Relaxed structures from a DFT study of these cases:
- pseudomorphic V on bare MgO(100)
- V (Im-3m)

They can include metastable forms and reference structures, such as a clean host or a free molecule. Learned potentials proposed many of the starting structures, and made any amorphous part.

Whole layers (Mg3O3V, net moment 3.7 μB), relaxed in r2SCAN+rVV10 with the first 2 atoms held:
7
Lattice="2.9664 0 0 0 2.9664 0 0 0 26.2" pbc="T T F"
O 0 0 2
Mg 1.483 1.483 2.04
Mg 0 0 4.12
O 1.483 1.483 4.123
O 0 0 6.238
Mg 1.483 1.483 6.211
V 1.483 1.483 9.724

Whole layers (Mg3O3V, net moment 3 μB), relaxed in r2SCAN+rVV10 with the first 2 atoms held:
7
Lattice="2.9664 0 0 0 2.9664 0 0 0 26.2" pbc="T T F"
O 0 0 2
Mg 1.483 1.483 2.04
Mg 0 0 4.114
O 1.483 1.483 4.126
O 2.966 0 6.204
Mg 1.484 1.483 6.241
V 0 0 8.332

Whole layers (Mg3O3V, net moment 2.9 μB), relaxed in PBEsol with the first 2 atoms held:
7
Lattice="2.9664 0 0 0 2.9664 0 0 0 26.2" pbc="T T F"
O 0 0 2
Mg 1.483 1.483 2.04
Mg 0 0 4.123
O 1.483 1.483 4.149
O 0 0 6.236
Mg 1.483 1.483 6.277
V 0 0 8.297

Whole layers (Mg3O3V, net moment 2.9 μB), relaxed in rev-vdW-DF2 with the first 2 atoms held:
7
Lattice="2.9664 0 0 0 2.9664 0 0 0 26.2" pbc="T T F"
O 0 0 2
Mg 1.483 1.483 2.04
Mg 0 0 4.137
O 1.483 1.483 4.166
O 0 0 6.268
Mg 1.483 1.483 6.301
V 0 0 8.369

Whole layers (Mg3O3V2), relaxed in r2SCAN+rVV10 with the first 2 atoms held:
8
Lattice="2.9664 0 0 0 2.9664 0 0 0 26.2" pbc="T T F"
O 0 0 2
Mg 1.483 1.483 2.04
Mg 0 0 4.12
O 1.483 1.483 4.122
O 0 0 6.239
Mg 1.483 1.483 6.208
V 1.483 1.483 9.966
V 0 0 11.633

Whole layers (Mg3O3V2), relaxed in PBEsol with the first 2 atoms held:
8
Lattice="2.9664 0 0 0 2.9664 0 0 0 26.2" pbc="T T F"
O 0 0 2
Mg 1.483 1.483 2.04
Mg 0 0 4.125
O 1.483 1.483 4.143
O 0 0 6.224
Mg 1.483 1.483 6.285
V 0 0 8.294
V 1.483 1.483 9.44

Whole layers (Mg3O3V2), relaxed in rev-vdW-DF2 with the first 2 atoms held:
8
Lattice="2.9664 0 0 0 2.9664 0 0 0 26.2" pbc="T T F"
O 0 0 2
Mg 1.483 1.483 2.04
Mg 0 0 4.138
O 1.483 1.483 4.162
O 0 0 6.258
Mg 1.483 1.483 6.309
V 0 0 8.355
V 1.483 1.483 9.524

Whole layers (Mg3O3V2, net moment 0.1 μB), relaxed in r2SCAN+rVV10 with the first 2 atoms held:
8
Lattice="2.9664 0 0 0 2.9664 0 0 0 26.2" pbc="T T F"
O 0 0 2
Mg 1.483 1.483 2.04
Mg 0 0 4.114
O 1.483 1.483 4.127
O 0 0 6.203
Mg 1.483 1.483 6.241
V 0 0 8.366
V 1.483 1.483 9.954

Whole layers (Mg3O3V3, net moment 0.1 μB), relaxed in r2SCAN+rVV10 with the first 2 atoms held:
9
Lattice="2.9664 0 0 0 2.9664 0 0 0 26.2" pbc="T T F"
O 0 0 2
Mg 1.483 1.483 2.04
Mg 0 0 4.113
O 1.483 1.483 4.127
O 0 0 6.198
Mg 1.483 1.483 6.246
V 0 0 8.312
V 1.483 1.483 9.693
V 0 0 11.113

Whole layers (Mg3O3V3), relaxed in r2SCAN+rVV10 with the first 2 atoms held:
9
Lattice="2.9664 0 0 0 2.9664 0 0 0 26.2" pbc="T T F"
O 0 0 2
Mg 1.483 1.483 2.04
Mg 0 0 4.12
O 1.483 1.483 4.122
O 0 0 6.239
Mg 1.483 1.483 6.208
V 1.483 1.483 10.065
V 0 0 11.441
V 1.483 1.483 12.82

Whole layers (Mg3O3V3), relaxed in PBEsol with the first 2 atoms held:
9
Lattice="2.9664 0 0 0 2.9664 0 0 0 26.2" pbc="T T F"
O 0 0 2
Mg 1.483 1.483 2.04
Mg 0 0 4.125
O 1.483 1.483 4.143
O 0 0 6.227
Mg 1.483 1.483 6.279
V 0 0 8.33
V 1.483 1.483 9.638
V 0 0 10.962

Whole layers (Mg3O3V3), relaxed in rev-vdW-DF2 with the first 2 atoms held:
9
Lattice="2.9664 0 0 0 2.9664 0 0 0 26.2" pbc="T T F"
O 0 0 2
Mg 1.483 1.483 2.04
Mg 0 0 4.139
O 1.483 1.483 4.163
O 0 0 6.262
Mg 1.483 1.483 6.305
V 0 0 8.392
V 1.483 1.483 9.714
V 0 0 11.057
